Relaxed crystal structures

Rb3Ta(O2)4 (I-42m), relaxed in PBEsol:
{"group": "I-42m", "cell": {"a": 7.058, "c": 7.974}, "sites": [["Rb", "2a", 0, 0, 0], ["Rb", "4d", 0, 0.5, 0.25], ["Ta", "2b", 0, 0, 0.5], ["O", "8i", 0.1356, 0.1356, 0.3148], ["O", "8i", 0.2054, 0.2054, 0.4796]]}

Cs2KTa(O2)4 (I-42m), relaxed in r2SCAN:
{"group": "I-42m", "cell": {"a": 7.399, "c": 7.803}, "sites": [["K", "2a", 0, 0, 0], ["Cs", "4d", 0, 0.5, 0.25], ["Ta", "2b", 0, 0, 0.5], ["O", "8i", 0.1272, 0.1272, 0.3091], ["O", "8i", 0.1966, 0.1966, 0.4763]]}
